Relaxed structures: Ra2LaOsO6

Films of Ra2LaOsO6 with (110) faces were cut to different thicknesses. Each has the bulk's composition, and bare surfaces. The in-plane lattice was held at the bulk's, and all atoms relaxed.

The (110) surface of Ra2LaOsO6 (Fm-3m), 6.1 Å film, spin-polarized, not the ground state, relaxed in r2SCAN:
20
Lattice="6.1344 0 0 0 8.6754 0 0 0 18.8166" pbc="T T F"
O 1.604 0 6.913
O 4.53 0 6.913
La 3.067 4.338 7.74
Ra 0 1.905 7.973
Ra 0 6.77 7.973
Os 3.067 0 8.056
O 3.067 2.018 8.084
O 3.067 6.657 8.084
O 1.429 4.338 9.176
O 4.706 4.338 9.176
O 1.638 0 9.641
O 4.496 0 9.641
O 0 2.32 10.732
O 0 6.356 10.732
Ra 3.067 2.432 10.844
Os 0 4.338 10.761
Ra 3.067 6.243 10.844
La 0 0 11.077
O 1.463 4.338 11.904
O 4.671 4.338 11.904

The (110) surface of Ra2LaOsO6 (Fm-3m), 6.1 Å film, spin-polarized, not the ground state, relaxed in PBEsol:
20
Lattice="6.0864 0 0 0 8.6074 0 0 0 18.8166" pbc="T T F"
O 1.583 0 6.935
O 4.504 0 6.935
La 3.043 4.304 7.744
Ra 0 1.892 7.989
Ra 0 6.716 7.989
Os 3.043 0 8.077
O 3.043 2.009 8.093
O 3.043 6.598 8.093
O 1.405 4.304 9.183
O 4.682 4.304 9.183
O 1.638 0 9.633
O 4.448 0 9.633
O 0 2.294 10.723
Os 0 4.304 10.74
O 0 6.313 10.723
Ra 3.043 2.412 10.827
Ra 3.043 6.195 10.827
La 0 0 11.072
O 1.46 4.304 11.881
O 4.626 4.304 11.881

The (110) surface of Ra2LaOsO6 (Fm-3m), 9.1 Å film, spin-polarized, not the ground state, relaxed in r2SCAN:
30
Lattice="6.1344 0 0 0 8.6754 0 0 0 21.8597" pbc="T T F"
O 1.594 0 6.66
O 4.54 0 6.66
Os 3.067 0 7.793
Ra 0 1.86 7.827
Ra 0 6.815 7.827
O 3.067 2.027 7.895
O 3.067 6.649 7.895
La 3.067 4.338 8.019
O 1.658 0 9.293
O 4.477 0 9.293
O 1.401 4.338 9.48
O 4.734 4.338 9.48
La 0 0 10.93
Ra 3.067 2.071 10.93
O 0 2.382 10.93
Os 0 4.338 10.93
O 0 6.293 10.93
Ra 3.067 6.604 10.93
O 1.401 4.338 12.38
O 4.734 4.338 12.38
O 1.658 0 12.567
O 4.477 0 12.567
La 3.067 4.338 13.841
Ra 0 1.86 14.032
O 3.067 2.027 13.965
O 3.067 6.649 13.965
Ra 0 6.815 14.032
Os 3.067 0 14.067
O 1.594 0 15.2
O 4.54 0 15.2

The (110) surface of Ra2LaOsO6 (Fm-3m), 9.1 Å film, spin-polarized, not the ground state, relaxed in PBEsol (doubtful):
30
Lattice="6.0864 0 0 0 8.6074 0 0 0 21.8597" pbc="T T F"
O 1.574 0 6.718
O 4.513 0 6.718
Os 3.043 0 7.831
Ra 0 1.873 7.914
O 3.043 2.003 7.926
O 3.043 6.604 7.926
Ra 0 6.734 7.914
La 3.043 4.304 8.011
O 1.669 0 9.325
O 4.417 0 9.325
O 1.379 4.304 9.456
O 4.707 4.304 9.456
La 0 0 10.93
Ra 3.043 2.087 10.93
O 0 2.353 10.93
Os 0 4.304 10.93
O 0 6.255 10.93
Ra 3.043 6.52 10.93
O 1.379 4.304 12.404
O 4.707 4.304 12.404
O 1.669 0 12.535
O 4.417 0 12.535
La 3.043 4.304 13.849
Ra 0 1.873 13.945
O 3.043 2.003 13.933
O 3.043 6.604 13.933
Ra 0 6.734 13.945
Os 3.043 0 14.028
O 1.574 0 15.142
O 4.513 0 15.142

The (110) surface of Ra2LaOsO6 (Fm-3m), 12.2 Å film, spin-polarized, not the ground state, relaxed in r2SCAN:
40
Lattice="6.1344 0 0 0 8.6754 0 0 0 24.9029" pbc="T T F"
O 1.598 0 6.741
O 4.536 0 6.741
Os 3.067 0 7.89
Ra 0 1.848 7.881
La 3.067 4.338 7.891
Ra 0 6.827 7.881
O 3.067 2.028 7.974
O 3.067 6.647 7.974
O 1.391 4.338 9.334
O 4.743 4.338 9.334
O 1.638 0 9.413
O 4.496 0 9.413
O 0 2.372 10.81
Os 0 4.338 10.792
O 0 6.303 10.81
Ra 3.067 2.101 10.862
Ra 3.067 6.574 10.862
La 0 0 11.063
O 1.389 4.338 12.156
O 4.746 4.338 12.156
O 1.678 0 12.747
O 4.456 0 12.747
La 3.067 4.338 13.84
Ra 0 2.236 14.04
Ra 0 6.439 14.04
Os 3.067 0 14.111
O 3.067 1.965 14.093
O 3.067 6.71 14.093
O 1.429 4.338 15.489
O 4.705 4.338 15.489
O 1.676 0 15.569
O 4.458 0 15.569
O 0 2.309 16.929
O 0 6.366 16.929
La 0 0 17.012
Ra 3.067 2.489 17.022
Os 0 4.338 17.013
Ra 3.067 6.186 17.022
O 1.469 4.338 18.162
O 4.665 4.338 18.162

The (110) surface of Ra2LaOsO6 (Fm-3m), 12.2 Å film, spin-polarized, not the ground state, relaxed in PBEsol (doubtful):
40
Lattice="6.0864 0 0 0 8.6074 0 0 0 24.9029" pbc="T T F"
O 1.578 0 6.823
O 4.509 0 6.823
Os 3.043 0 7.902
O 3.043 2.016 7.947
La 3.043 4.304 7.884
O 3.043 6.592 7.947
Ra 0 1.887 8.051
Ra 0 6.72 8.051
O 1.383 4.304 9.327
O 4.704 4.304 9.327
O 1.692 0 9.438
O 4.395 0 9.438
O 0 2.328 10.824
Os 0 4.304 10.791
O 0 6.28 10.824
Ra 3.043 2.099 10.9
Ra 3.043 6.509 10.9
La 0 0 11.113
O 1.388 4.304 12.175
O 4.698 4.304 12.175
O 1.655 0 12.728
O 4.431 0 12.728
La 3.043 4.304 13.79
Ra 0 2.205 14.003
Ra 0 6.402 14.003
Os 3.043 0 14.112
O 3.043 1.976 14.078
O 3.043 6.631 14.078
O 1.351 4.304 15.465
O 4.735 4.304 15.465
O 1.66 0 15.576
O 4.426 0 15.576
Ra 3.043 2.416 16.852
Ra 3.043 6.191 16.852
La 0 0 17.019
O 0 2.288 16.956
Os 0 4.304 17.001
O 0 6.32 16.956
O 1.466 4.304 18.08
O 4.621 4.304 18.08
